Relaxed structures from a DFT study of an O vacancy holding one H in amorphous In-Ga-Zn oxide (In:Ga:Zn = 1:3:6)

They can include metastable forms and reference structures, such as a clean host or a free molecule. Learned potentials proposed many of the starting structures, and made any amorphous part.

A periodic cell (Ga21HIn7O83Zn42, charge -1), relaxed in HSE06:
154
Lattice="12.4726 0 0 0 12.4726 0 0 0 12.4726" pbc="T T T"
Zn 1.898 2.087 0.039
O 10.377 8.094 0.012
O 7.051 8.667 0.001
O 11.964 5.685 0.117
O 2.724 5.878 0.144
O 5.911 6.099 0.075
O 5.662 11.487 0.101
Ga 2.484 9.334 0.322
Zn 9.588 11.869 0.337
O 8.121 0.749 0.501
Ga 10.049 6.309 0.561
O 3.488 0.979 0.73
Zn 12.122 8.823 0.665
Ga 8.787 8.969 0.701
O 11.728 10.767 0.673
O 11.017 2.546 1
O 7.569 3.776 1.307
O 4.838 3.708 1.424
In 9.021 2.373 1.506
Zn 6.871 12.146 1.52
Zn 12.034 0.827 1.586
O 1.579 3.359 1.567
Zn 3.1 4.7 1.587
Zn 6.522 7.233 1.687
O 8.54 7.318 1.707
In 12.085 4.378 1.78
Zn 2.286 11.618 1.909
Ga 4.386 2.009 1.96
O 10.142 5.146 1.964
O 1.914 9.583 2.039
O 9.185 10.222 1.98
O 10.339 0.106 2.174
Ga 10.997 10.604 2.397
O 5.827 1.023 2.466
O 11.51 8.789 2.471
O 1.084 0.44 2.654
Ga 6.378 4.104 2.696
O 5.173 8.347 2.701
O 0.539 6.19 2.864
O 6.713 10.848 2.871
O 6.395 5.857 3.188
Zn 8.932 6.021 3.221
Ga 5.153 10.055 3.307
O 3.703 11.193 3.326
O 3.481 5.17 3.442
In 1.315 2.295 3.515
O 3.491 2.1 3.617
Ga 12 7.521 3.608
Zn 8.195 9.907 3.618
O 8.565 1.812 3.692
O 11.998 3.445 3.654
Zn 2.226 8.891 3.713
Zn 4.739 6.794 3.809
Ga 6.613 2.005 3.869
O 11.209 11.065 4.147
Zn 1.943 6.02 4.167
In 9.847 0.158 4.263
Zn 4.004 0.307 4.375
O 10.631 6.633 4.458
Zn 4.081 3.749 4.624
O 8.457 4.671 4.586
O 3.106 7.583 4.743
O 8.025 8.348 4.684
Zn 11.611 4.948 4.832
O 0.576 8.472 4.888
Zn 9.435 3.049 5.034
O 5.568 10.072 5.228
O 8.444 11.325 5.206
O 5.793 0.98 5.251
H 5.525 4.27 5.287
O 1.125 2.031 5.515
Zn 12.05 10.039 5.49
O 0.783 5.583 5.741
Zn 9.582 7.683 5.672
Zn 6.657 11.77 5.67
In 6.976 5.418 5.759
O 5.679 7.07 5.813
Ga 6.614 8.649 5.845
O 10.372 1.21 5.935
O 3.296 12.286 6.224
O 10.67 3.962 6.27
Zn 1.405 0.392 6.418
Zn 11.935 2.498 6.395
O 3.317 3.83 6.38
O 10.514 9.19 6.48
Zn 3.876 7.342 6.564
Zn 0.964 7.431 6.606
Zn 4.241 10.639 6.67
Zn 8.956 10.397 6.819
O 0.326 11.259 6.81
Ga 1.849 4.673 6.976
O 8.662 6.518 6.999
Zn 4.745 0.894 7.073
Zn 11.138 0.007 7.402
O 7.538 9.138 7.378
Zn 4.842 3.837 7.524
Zn 9.723 5.009 7.536
O 2.511 6.385 7.534
O 4.21 8.976 7.513
O 6.605 4.54 7.563
O 5.766 11.713 7.554
O 0.005 1.301 7.829
O 0.309 8.565 8.014
Ga 11.076 9.337 8.284
O 10.071 11.119 8.31
O 4.769 2.121 8.415
O 1.028 3.939 8.399
Ga 8.197 7.714 8.396
Zn 1.103 10.626 8.448
O 9.791 8.286 9.119
O 10.206 4.771 9.311
Zn 6.241 5.259 9.321
Ga 4.147 8.876 9.328
In 1.051 1.985 9.439
Zn 2.858 5.807 9.434
Ga 5.959 11.667 9.385
O 4.351 4.51 9.567
O 7.032 7.014 9.559
O 2.466 9.704 9.588
Zn 12.148 4.741 9.661
O 1.194 12.226 9.7
O 7.471 0.042 9.945
Zn 0.959 8.31 9.918
O 4.003 7.242 10.043
O 5.561 9.921 10.047
Ga 4.356 2.705 10.085
O 11.943 9.834 10.094
Zn 9.206 11.675 10.055
O 0.997 6.253 10.15
O 4.417 12.391 10.209
O 7.175 4.054 10.543
Zn 2.8 11.449 10.491
O 12.178 3.038 10.607
Ga 8.998 4.341 10.641
O 2.67 2.319 10.709
Zn 10.245 9.045 10.823
O 10.579 0.192 11.126
Zn 7.587 1.626 11.143
O 5.569 2.096 11.446
O 9.307 2.666 11.359
In 0.007 11.593 11.365
Zn 7.328 6.902 11.451
Ga 11.085 1.989 11.606
O 8.974 5.87 11.647
O 9.062 10.348 11.639
Ga 4.759 0.481 11.937
Zn 4.268 6.863 11.925
Ga 5.697 9.777 11.921
Ga 1.083 6.326 12.015
O 1.137 8.234 12.056
O 0.31 1.017 12.25
Zn 6.291 4.139 12.319
O 2.099 11.069 12.282
O 4.162 8.839 12.354

A periodic cell (Ga21HIn7O83Zn42, charge +1), relaxed in r2SCAN:
154
Lattice="12.4726 0 0 0 12.4726 0 0 0 12.4726" pbc="T T T"
Zn 6.255 4.077 0.042
Zn 1.833 2.122 0.137
O 5.885 6.069 0.093
O 10.391 8.105 0.057
O 11.899 5.6 0.169
O 2.634 5.87 0.2
O 5.533 11.422 0.193
Zn 9.502 11.81 0.322
O 8.006 0.625 0.437
Ga 10.142 6.306 0.423
Ga 2.379 9.145 0.468
Ga 8.691 9.026 0.581
O 3.466 0.886 0.814
O 11.695 10.714 0.808
Zn 12.171 8.771 0.858
O 10.909 2.585 1.008
O 4.666 3.634 1.153
O 7.747 3.69 1.418
Zn 6.404 7.358 1.535
Zn 3.062 4.645 1.579
Zn 6.731 12.188 1.573
Zn 11.948 0.821 1.675
In 8.946 2.027 1.665
O 1.462 3.351 1.688
O 8.366 7.496 1.697
Zn 2.309 11.876 1.727
In 11.954 4.325 1.871
O 9.067 10.27 1.937
Ga 4.427 2.044 1.961
O 9.993 5.465 2.095
O 1.537 8.939 2.072
O 10.177 0.231 2.236
Ga 10.87 10.526 2.443
O 5.997 1.296 2.503
H 5.921 4.99 2.503
Ga 8.245 4.934 2.643
O 11.181 8.607 2.616
O 1.011 0.398 2.741
O 5.204 8.28 2.727
O 6.478 5.677 2.921
O 0.524 6.058 2.947
O 6.573 10.933 2.962
Zn 9.562 7.397 3.151
Ga 5.094 9.979 3.342
O 3.459 10.907 3.318
O 3.662 5.106 3.408
O 3.443 1.972 3.579
In 1.258 2.282 3.603
Zn 8.105 10.003 3.631
O 11.724 3.377 3.746
Ga 12.293 7.592 3.665
Zn 4.756 6.745 3.801
Zn 2.366 9.108 3.796
O 8.434 1.852 3.873
Zn 2.088 5.953 4.118
Ga 6.474 2.102 4.152
O 11.101 11.036 4.152
Zn 3.797 0.168 4.383
In 9.756 0.16 4.374
O 8.596 4.631 4.444
Zn 4.411 3.603 4.488
O 10.817 6.792 4.58
O 8.175 8.31 4.591
O 3.156 7.566 4.721
Zn 9.792 3.002 4.941
Zn 11.667 5.029 4.861
O 0.712 8.606 4.941
O 5.544 9.892 5.227
O 5.585 0.767 5.271
O 8.363 11.277 5.253
Zn 12.034 10.071 5.503
O 1.21 2.131 5.628
O 0.883 5.61 5.689
O 5.789 6.846 5.66
Ga 6.67 8.484 5.747
Zn 6.553 11.65 5.701
In 7.151 5.213 5.792
Zn 9.666 7.661 5.848
O 10.476 1.24 5.95
O 3.533 4.124 6.132
O 3.169 12.082 6.202
O 10.766 4.029 6.333
Zn 1.348 0.388 6.448
Zn 3.938 7.173 6.506
O 10.516 9.233 6.513
Zn 1.038 7.429 6.63
Zn 12.126 2.701 6.715
Zn 4.168 10.472 6.686
Ga 1.949 4.642 6.888
Zn 8.918 10.387 6.874
O 0.269 11.246 6.861
O 8.671 6.401 6.992
Zn 4.617 0.759 7.082
O 7.557 9.004 7.29
Zn 11.104 0.024 7.407
Zn 4.736 3.684 7.529
O 6.533 4.32 7.494
O 4.291 8.789 7.489
Zn 9.836 4.995 7.637
O 2.546 6.336 7.568
O 5.653 11.603 7.578
O 0.045 1.223 7.896
O 0.298 8.501 8.04
O 0.969 3.812 8.193
Ga 11.088 9.354 8.308
O 10.032 11.133 8.329
O 4.218 2.018 8.365
Ga 8.195 7.642 8.398
Zn 1.11 10.628 8.47
O 9.78 8.252 9.107
Zn 6.233 5.104 9.296
Ga 4.129 8.757 9.299
O 10.22 4.772 9.418
Zn 2.864 5.749 9.449
Ga 5.89 11.571 9.405
In 1.133 1.862 9.501
O 4.348 4.422 9.514
O 7.014 6.868 9.49
Zn 12.184 4.625 9.625
O 2.462 9.626 9.556
O 1.213 12.141 9.827
Zn 0.943 8.251 9.911
O 7.408 12.434 9.935
Zn 9.171 11.664 10.046
Ga 4.296 2.643 10.116
O 0.985 6.107 10.139
O 3.994 7.162 10.099
O 5.495 9.83 10.062
O 11.92 9.833 10.095
O 4.332 12.28 10.234
O 12.209 2.952 10.609
Zn 2.777 11.259 10.617
O 7.11 4.019 10.66
Ga 8.95 4.274 10.686
Zn 10.287 8.974 10.822
O 2.64 2.334 10.852
Zn 7.543 1.576 11.108
O 10.547 0.128 11.199
O 9.284 2.553 11.227
O 5.547 1.973 11.379
Zn 7.235 6.835 11.385
In 12.426 11.539 11.447
Ga 11.049 1.964 11.623
O 9.054 10.281 11.6
O 8.897 5.818 11.707
Ga 4.693 0.42 11.937
Ga 5.553 9.739 11.934
Ga 1.016 6.266 11.998
Zn 4.204 6.778 11.972
O 1.024 8.171 11.975
O 0.28 0.969 12.366
O 6.959 8.646 12.368
O 2.06 10.928 12.448
O 4.081 8.749 12.469

A periodic cell (Ga21HIn7O83Zn42, charge +1), relaxed in HSE06:
154
Lattice="12.4726 0 0 0 12.4726 0 0 0 12.4726" pbc="T T T"
O 4.085 8.765 0.007
Zn 1.831 2.119 0.123
Zn 6.264 4.096 0.063
O 5.888 6.083 0.096
O 10.405 8.106 0.055
O 11.896 5.618 0.202
O 2.628 5.88 0.204
O 5.538 11.43 0.174
Zn 9.497 11.811 0.322
O 8.01 0.629 0.446
Ga 10.123 6.317 0.453
Ga 2.378 9.151 0.453
Ga 8.704 9.034 0.569
O 3.47 0.89 0.802
O 11.701 10.716 0.813
Zn 12.181 8.771 0.87
O 10.898 2.588 1.005
O 4.663 3.63 1.151
O 7.756 3.67 1.439
Zn 6.433 7.357 1.538
Zn 3.062 4.645 1.574
Zn 6.713 12.197 1.569
Zn 11.944 0.821 1.669
In 8.952 2.015 1.671
O 1.462 3.35 1.676
O 8.397 7.496 1.663
Zn 2.309 11.881 1.719
In 11.958 4.322 1.868
O 9.075 10.268 1.932
Ga 4.42 2.045 1.956
O 9.98 5.457 2.116
O 1.541 8.943 2.055
O 10.177 0.231 2.242
Ga 10.87 10.521 2.441
O 5.98 1.293 2.503
H 5.948 4.993 2.523
O 11.182 8.607 2.626
O 1.012 0.407 2.727
Ga 8.254 4.894 2.675
O 5.229 8.278 2.731
O 6.509 5.678 2.926
O 0.517 6.065 2.961
O 6.569 10.927 2.95
Zn 9.557 7.406 3.15
Ga 5.098 9.974 3.341
O 3.469 10.899 3.32
O 3.656 5.122 3.405
O 3.434 1.971 3.567
In 1.256 2.278 3.589
Zn 8.102 10.015 3.625
O 11.767 3.38 3.726
Ga 12.274 7.583 3.682
Zn 4.752 6.752 3.796
Zn 2.349 9.114 3.785
O 8.431 1.832 3.865
Ga 6.476 2.102 4.142
Zn 2.086 5.973 4.121
O 11.101 11.04 4.144
Zn 3.806 0.173 4.384
In 9.755 0.15 4.367
Zn 4.385 3.613 4.484
O 8.573 4.591 4.478
O 10.806 6.782 4.586
O 8.181 8.311 4.574
O 3.157 7.583 4.718
Zn 11.672 5.015 4.852
O 0.703 8.607 4.938
Zn 9.756 2.968 5.007
O 5.561 9.887 5.222
O 8.368 11.276 5.247
O 5.595 0.769 5.264
Zn 12.024 10.075 5.506
O 1.201 2.098 5.6
O 0.882 5.618 5.694
O 5.799 6.844 5.654
Ga 6.683 8.477 5.73
Zn 6.56 11.655 5.693
In 7.146 5.218 5.804
Zn 9.658 7.657 5.848
O 10.431 1.224 5.951
O 3.521 4.123 6.142
O 3.18 12.08 6.2
O 10.781 4.017 6.333
Zn 1.35 0.371 6.439
Zn 3.937 7.197 6.502
O 10.511 9.227 6.512
Zn 1.024 7.434 6.633
Zn 12.172 2.718 6.724
Zn 4.197 10.474 6.685
Ga 1.952 4.668 6.896
Zn 8.916 10.38 6.87
O 0.258 11.244 6.869
O 8.675 6.392 6.997
Zn 4.628 0.748 7.077
O 7.566 8.982 7.273
Zn 11.102 0.036 7.405
Zn 4.739 3.685 7.526
O 6.54 4.314 7.487
O 4.281 8.796 7.5
Zn 9.843 4.982 7.632
O 2.547 6.35 7.57
O 5.671 11.6 7.581
O 0.055 1.223 7.895
O 0.273 8.491 8.048
O 0.963 3.817 8.178
Ga 11.072 9.35 8.304
O 10.028 11.133 8.321
O 4.274 2.013 8.363
Ga 8.194 7.633 8.397
Zn 1.06 10.632 8.504
O 9.769 8.259 9.108
Zn 6.246 5.083 9.295
Ga 4.119 8.766 9.305
O 10.217 4.771 9.415
Ga 5.887 11.574 9.408
In 1.107 1.853 9.512
O 4.346 4.419 9.505
Zn 2.871 5.759 9.454
O 7.023 6.855 9.491
Zn 12.183 4.623 9.629
O 2.452 9.63 9.553
O 1.19 12.148 9.845
Zn 0.945 8.247 9.909
O 7.405 12.429 9.935
Zn 9.172 11.662 10.041
Ga 4.291 2.641 10.102
O 3.977 7.179 10.113
O 5.484 9.837 10.065
O 11.921 9.851 10.084
O 0.982 6.1 10.154
O 4.325 12.272 10.233
O 12.2 2.945 10.607
Zn 2.762 11.263 10.609
O 7.119 4.026 10.678
Ga 8.958 4.276 10.692
O 2.63 2.33 10.825
Zn 10.303 8.971 10.822
Zn 7.541 1.576 11.105
O 10.545 0.131 11.206
O 9.286 2.554 11.213
O 5.537 1.97 11.364
Zn 7.246 6.831 11.387
In 12.413 11.546 11.456
Ga 11.039 1.965 11.625
O 9.069 10.28 11.594
O 8.913 5.815 11.712
Ga 4.693 0.424 11.925
Ga 5.559 9.741 11.934
Ga 1.009 6.271 12.007
Zn 4.201 6.793 11.985
O 1.025 8.172 11.971
O 0.271 0.972 12.361
O 6.97 8.658 12.362
O 2.058 10.929 12.444

A periodic cell (Ga21HIn7O83Zn42, charge +1), relaxed in r2SCAN:
154
Lattice="12.4726 0 0 0 12.4726 0 0 0 12.4726" pbc="T T T"
O 5.879 5.774 0.04
O 7.064 8.532 0.075
O 4.183 8.775 0.09
Zn 1.936 1.972 0.214
O 11.953 5.73 0.232
O 2.697 5.868 0.216
O 5.755 11.46 0.342
Zn 9.489 11.944 0.32
Ga 2.469 9.296 0.419
O 8.115 0.899 0.54
Ga 10.035 6.236 0.546
Zn 12.073 8.69 0.57
Ga 8.801 8.938 0.649
O 11.765 10.617 0.626
O 3.591 0.957 0.921
O 11.182 2.445 1.029
O 4.686 3.705 1.298
In 9.132 2.658 1.353
Zn 12.079 0.727 1.606
Zn 2.957 4.643 1.636
O 1.535 3.289 1.682
Ga 6.069 4.932 1.712
Zn 6.922 12.44 1.74
In 12.09 4.288 1.825
O 10.03 4.809 1.789
O 8.735 7.205 1.83
O 7.433 3.734 1.89
Zn 2.327 11.644 1.933
O 9.095 10.131 1.997
Ga 4.493 2.044 2.138
O 1.954 9.591 2.145
O 10.384 12.415 2.094
Ga 10.962 10.503 2.321
O 11.5 8.67 2.39
O 6.092 1.442 2.743
Zn 7.092 7.733 2.68
O 1.085 0.408 2.751
O 5.344 8.542 2.84
O 0.47 6.02 3.022
Zn 9.081 5.722 3.209
O 6.311 5.977 3.181
O 6.723 11.193 3.195
O 3.725 11.375 3.337
O 3.582 5.22 3.394
Ga 5.135 10.241 3.399
O 8.81 1.983 3.538
Ga 7.095 2.925 3.592
Ga 11.951 7.467 3.608
O 3.47 2.132 3.706
In 1.277 2.267 3.657
Zn 8.302 10.093 3.74
O 11.866 3.368 3.758
Zn 4.66 6.933 3.791
Zn 2.129 8.857 3.807
O 11.027 10.886 4.114
In 9.901 0.189 4.18
Zn 2.024 5.947 4.201
O 10.55 6.551 4.434
Zn 4.482 3.777 4.452
O 8.411 4.423 4.52
Zn 3.673 0.353 4.591
O 7.879 8.392 4.594
O 3.08 7.589 4.835
Zn 9.913 2.983 4.896
Zn 11.752 4.982 4.883
O 0.493 8.406 4.906
H 5.733 1.727 5.202
Zn 6.624 11.897 5.154
O 5.518 10.13 5.31
O 8.465 11.432 5.274
Zn 11.958 9.985 5.479
O 5.449 0.872 5.58
Zn 9.481 7.681 5.596
O 1.253 2.075 5.69
In 6.997 5.359 5.676
O 10.551 1.209 5.835
O 0.897 5.586 5.792
O 5.682 6.989 5.766
Ga 6.495 8.656 5.908
O 3.558 4.185 6.122
O 10.802 4.015 6.332
O 3.103 12.059 6.357
Zn 1.272 0.337 6.511
O 10.415 9.135 6.471
Zn 3.91 7.171 6.64
Zn 0.976 7.38 6.637
Zn 12.144 2.679 6.728
Zn 4.225 10.501 6.801
O 0.201 11.174 6.827
O 8.595 6.432 6.931
Zn 8.873 10.421 6.864
Ga 1.998 4.62 6.967
Zn 11.048 12.46 7.322
Zn 4.503 0.617 7.389
Zn 4.783 3.567 7.42
O 6.463 4.348 7.375
O 7.535 9.064 7.374
Zn 9.794 5.046 7.532
O 4.457 8.782 7.571
O 2.587 6.282 7.703
O 5.591 11.592 7.805
O 12.421 1.193 7.92
O 0.318 8.507 8.01
O 0.996 3.769 8.223
O 3.999 2.112 8.341
Ga 11.066 9.303 8.252
O 10.036 11.093 8.318
Ga 8.196 7.642 8.385
Zn 1.135 10.567 8.406
Zn 6.377 5.086 9.137
O 9.783 8.228 9.102
O 10.273 4.803 9.316
Ga 4.252 8.78 9.392
In 1.08 1.838 9.501
O 2.543 9.612 9.54
Zn 12.236 4.673 9.593
Zn 3.018 5.739 9.573
O 7.094 6.818 9.56
Ga 5.975 11.583 9.569
O 1.266 12.106 9.704
O 4.518 4.361 9.902
Zn 0.994 8.254 9.896
O 7.479 0.04 10.033
Zn 9.223 11.685 10.045
Ga 4.196 2.481 10.114
O 11.94 9.773 10.068
O 1.064 6.143 10.159
O 4.139 7.17 10.194
O 7.304 3.787 10.32
O 5.568 9.864 10.258
O 4.426 12.396 10.369
Zn 2.854 11.324 10.528
O 12.192 3 10.566
Ga 9.063 4.316 10.612
Zn 10.208 9.076 10.775
O 2.574 2.291 10.875
O 10.584 0.183 11.14
Zn 7.629 1.674 11.139
O 5.538 2.044 11.428
In 0.01 11.507 11.355
O 9.397 2.739 11.54
Zn 7.272 6.86 11.502
Ga 11.183 1.942 11.636
Zn 5.767 4.043 11.603
O 8.841 5.739 11.737
O 9.042 10.353 11.671
Ga 1.073 6.289 12.016
O 1.17 8.202 12.031
Ga 4.808 0.41 12.11
Zn 4.261 6.866 12.101
Ga 5.718 9.729 12.139
O 0.377 0.916 12.249
O 2.17 11.034 12.341
O 10.306 8.014 12.387

A periodic cell (Ga21HIn7O83Zn42, charge +1), relaxed in HSE06:
154
Lattice="12.4726 0 0 0 12.4726 0 0 0 12.4726" pbc="T T T"
O 5.886 5.77 0.043
O 7.077 8.546 0.057
O 4.189 8.785 0.099
Zn 1.937 1.967 0.199
O 11.965 5.733 0.249
O 2.697 5.879 0.223
O 5.755 11.469 0.325
Zn 9.492 11.944 0.325
Ga 2.474 9.296 0.42
O 8.121 0.901 0.544
Ga 10.043 6.237 0.546
Zn 12.077 8.706 0.591
Ga 8.811 8.938 0.643
O 11.765 10.633 0.641
O 3.6 0.973 0.903
O 11.168 2.448 1.031
O 4.688 3.708 1.307
In 9.128 2.647 1.359
Zn 12.067 0.725 1.603
Zn 2.953 4.641 1.633
O 1.528 3.29 1.671
Ga 6.075 4.921 1.708
Zn 6.904 12.446 1.732
In 12.089 4.286 1.825
O 10.04 4.813 1.783
O 8.738 7.206 1.815
O 7.442 3.729 1.891
Zn 2.309 11.621 1.949
O 9.101 10.124 1.995
Ga 4.49 2.046 2.13
O 1.964 9.576 2.146
O 10.373 12.417 2.111
Ga 10.957 10.509 2.333
O 11.508 8.684 2.41
O 1.081 0.412 2.738
O 6.085 1.447 2.733
Zn 7.091 7.716 2.674
O 5.349 8.541 2.846
O 0.465 6.027 3.032
Zn 9.098 5.719 3.204
O 6.307 5.97 3.169
O 6.717 11.189 3.187
O 3.725 11.359 3.344
O 3.567 5.229 3.39
Ga 5.138 10.235 3.402
O 8.804 1.983 3.547
In 1.277 2.259 3.639
Ga 7.091 2.925 3.589
Ga 11.951 7.47 3.615
O 3.461 2.125 3.69
O 11.893 3.373 3.745
Zn 8.296 10.097 3.732
Zn 4.658 6.928 3.782
Zn 2.119 8.869 3.822
O 11.049 10.913 4.116
In 9.902 0.191 4.187
Zn 2.019 5.962 4.21
Zn 4.449 3.779 4.439
O 10.555 6.554 4.435
O 8.412 4.438 4.527
Zn 3.676 0.349 4.587
O 7.891 8.385 4.577
O 3.084 7.594 4.834
Zn 9.881 2.978 4.925
Zn 11.762 4.977 4.873
O 0.491 8.41 4.912
Zn 6.631 11.893 5.138
H 5.739 1.717 5.185
O 5.535 10.117 5.306
O 8.472 11.429 5.263
Zn 11.949 9.99 5.486
O 5.459 0.869 5.565
Zn 9.482 7.673 5.601
O 1.239 2.037 5.656
In 7.005 5.355 5.68
O 10.523 1.207 5.842
O 0.895 5.59 5.803
O 5.697 6.98 5.764
Ga 6.515 8.641 5.879
O 3.54 4.169 6.122
O 10.811 4.01 6.324
O 3.115 12.056 6.355
Zn 1.28 0.316 6.508
O 10.407 9.136 6.469
Zn 3.914 7.189 6.635
Zn 0.964 7.383 6.644
Zn 12.158 2.665 6.706
Zn 4.26 10.503 6.804
O 0.192 11.167 6.846
O 8.605 6.425 6.937
Zn 8.863 10.419 6.865
Ga 1.999 4.635 6.976
Zn 11.052 12.466 7.333
Zn 4.516 0.61 7.375
Zn 4.794 3.565 7.392
O 6.472 4.35 7.365
O 7.536 9.044 7.355
Zn 9.801 5.029 7.532
O 4.428 8.787 7.587
O 2.597 6.283 7.704
O 5.61 11.594 7.81
O 12.436 1.192 7.916
O 0.289 8.492 8.023
O 1.001 3.768 8.22
Ga 11.05 9.303 8.246
O 4.062 2.109 8.339
O 10.027 11.093 8.315
Ga 8.194 7.637 8.382
Zn 1.086 10.572 8.455
Zn 6.39 5.074 9.131
O 9.771 8.241 9.1
O 10.274 4.797 9.317
Ga 4.234 8.789 9.402
In 1.058 1.837 9.505
Zn 12.241 4.667 9.595
Zn 3.022 5.754 9.577
O 7.104 6.809 9.557
O 2.527 9.614 9.555
Ga 5.968 11.588 9.574
O 1.243 12.117 9.732
O 4.521 4.365 9.907
Zn 0.988 8.252 9.902
O 7.474 0.038 10.036
Zn 9.22 11.684 10.049
Ga 4.192 2.492 10.103
O 11.942 9.793 10.064
O 1.063 6.145 10.175
O 4.129 7.185 10.207
O 7.315 3.791 10.325
O 5.557 9.869 10.258
O 4.418 12.384 10.37
Zn 2.835 11.329 10.539
O 12.18 2.99 10.564
Ga 9.071 4.316 10.617
O 2.567 2.285 10.848
Zn 10.224 9.067 10.777
O 10.581 0.188 11.148
Zn 7.629 1.675 11.137
O 5.528 2.046 11.415
In 12.47 11.517 11.371
O 9.395 2.742 11.545
Zn 7.281 6.854 11.503
Ga 11.174 1.944 11.644
Zn 5.764 4.048 11.589
O 8.865 5.749 11.726
O 9.06 10.351 11.67
Ga 1.076 6.297 12.026
O 1.167 8.205 12.046
Ga 4.804 0.416 12.096
Zn 4.264 6.872 12.11
Ga 5.72 9.734 12.133
O 0.365 0.922 12.253
O 10.32 8.017 12.394
O 2.165 11.03 12.352

A periodic cell (Ga21HIn7O83Zn42, charge +1), relaxed in r2SCAN:
154
Lattice="12.4726 0 0 0 12.4726 0 0 0 12.4726" pbc="T T T"
Zn 1.947 1.982 0.092
O 11.893 5.667 0.148
O 2.63 5.908 0.221
O 7.067 8.556 0.182
O 5.761 11.418 0.249
Zn 9.713 11.855 0.304
Ga 2.516 9.305 0.407
O 8.353 0.827 0.476
Ga 10.034 6.239 0.501
Zn 12.081 8.901 0.608
O 11.608 10.835 0.634
Ga 8.87 8.986 0.658
O 3.572 0.934 0.835
O 11.044 2.452 0.886
O 7.288 3.775 0.905
In 9.026 2.818 1.183
O 4.537 3.734 1.34
Zn 7.058 12.285 1.426
Zn 12.043 0.744 1.487
O 1.508 3.257 1.547
Ga 5.977 4.888 1.513
In 12.047 4.278 1.736
Zn 2.863 4.697 1.652
O 9.944 4.822 1.782
O 8.761 7.277 1.755
O 9.071 10.275 1.943
Zn 2.43 11.69 1.894
Ga 4.449 2.062 2.034
O 2.055 9.678 2.131
Zn 6.94 7.791 2.247
O 10.463 0.052 2.347
O 6.103 1.419 2.323
O 11.583 8.859 2.445
Ga 10.925 10.626 2.439
O 1.05 0.332 2.637
O 0.477 6.139 2.848
O 6.071 6.132 2.766
O 5.433 8.808 2.819
Zn 9.021 5.919 3.174
O 6.913 11.553 3.236
O 3.869 11.508 3.279
In 1.23 2.189 3.483
O 3.417 5.172 3.47
Ga 5.341 10.477 3.464
O 3.471 2.058 3.632
O 11.965 3.376 3.601
Ga 11.969 7.523 3.57
Zn 4.692 7.062 3.74
Zn 2.205 8.871 3.757
Zn 8.446 10.281 3.828
Ga 6.826 0.944 3.926
O 8.467 1.767 4.012
Zn 1.893 6.073 4.179
O 10.723 10.76 4.275
In 9.967 0.289 4.391
O 8.121 4.828 4.392
O 10.596 6.57 4.38
O 8.081 8.54 4.544
Zn 3.861 0.382 4.616
Zn 3.661 3.714 4.597
Zn 11.609 4.865 4.785
O 3.109 7.583 4.778
O 0.55 8.428 4.881
Zn 8.802 3.208 5.317
O 5.613 10.222 5.338
O 5.701 0.844 5.377
O 1.143 2.062 5.518
O 5.807 7.153 5.467
Zn 11.997 9.995 5.489
O 8.419 11.529 5.485
Zn 9.544 7.687 5.571
O 0.774 5.492 5.746
Ga 6.67 8.736 5.753
In 7.039 5.479 5.98
O 10.566 1.008 6.145
O 10.54 3.889 6.116
Zn 6.703 11.774 6.21
Zn 11.854 2.453 6.334
O 3.374 3.685 6.406
O 3.22 12.172 6.381
Zn 1.355 0.42 6.465
O 10.549 9.056 6.514
H 7.694 3.595 6.603
Zn 1.149 7.428 6.578
Zn 4.235 6.993 6.717
O 0.378 11.205 6.75
Zn 9.097 10.378 6.843
Zn 4.19 10.475 6.756
Ga 1.886 4.611 6.953
O 8.664 6.508 7.005
Zn 4.556 0.781 7.281
O 7.602 9.138 7.322
Zn 9.852 5.023 7.446
O 5.565 5.496 7.43
O 2.574 6.317 7.499
O 4.413 8.779 7.526
Zn 11.291 12.378 7.56
Zn 4.769 3.822 7.733
O 0.098 1.342 7.842
O 5.599 11.613 7.772
O 0.455 8.576 7.992
Ga 11.18 9.222 8.293
Zn 1.281 10.518 8.318
Ga 8.225 7.748 8.411
O 10.211 10.987 8.373
O 4.955 2.095 8.461
O 1.31 3.99 8.562
O 9.873 8.171 9.104
O 10.351 4.866 9.22
Ga 4.274 8.729 9.347
Zn 2.763 5.642 9.437
Zn 5.864 5.69 9.395
In 1.122 1.934 9.483
O 2.604 9.595 9.572
Ga 5.986 11.536 9.554
O 1.273 12.092 9.61
O 4.287 4.378 9.749
Zn 12.242 4.751 9.651
O 7.051 7.216 9.654
O 7.241 4.239 9.91
Zn 1.029 8.311 9.939
O 7.546 12.376 9.945
O 4.163 7.024 9.978
Zn 9.279 11.539 10.02
Ga 4.372 2.554 10.137
O 0.998 6.29 10.198
O 11.994 9.713 10.154
O 5.59 9.814 10.207
O 4.474 12.34 10.337
Ga 9.011 4.418 10.387
Zn 2.859 11.351 10.489
O 12.2 3.039 10.563
O 2.73 2.108 10.776
Zn 10.252 8.968 10.781
O 10.601 0.184 11.023
Zn 7.775 1.423 11.105
O 9.275 2.764 11.269
In 0.059 11.524 11.291
O 5.712 2 11.411
Ga 11.101 1.959 11.507
Zn 7.309 6.88 11.54
Zn 6.45 3.896 11.613
O 8.919 5.801 11.61
O 9.073 10.289 11.626
Zn 4.192 6.737 11.921
Ga 4.825 0.421 12.053
Ga 1.007 6.371 12.067
O 1.137 8.261 12.125
Ga 5.7 9.666 12.083
O 0.361 0.953 12.161
O 5.826 5.753 12.27
O 2.149 11.027 12.288
O 10.401 8.044 12.45
O 4.164 8.688 12.411
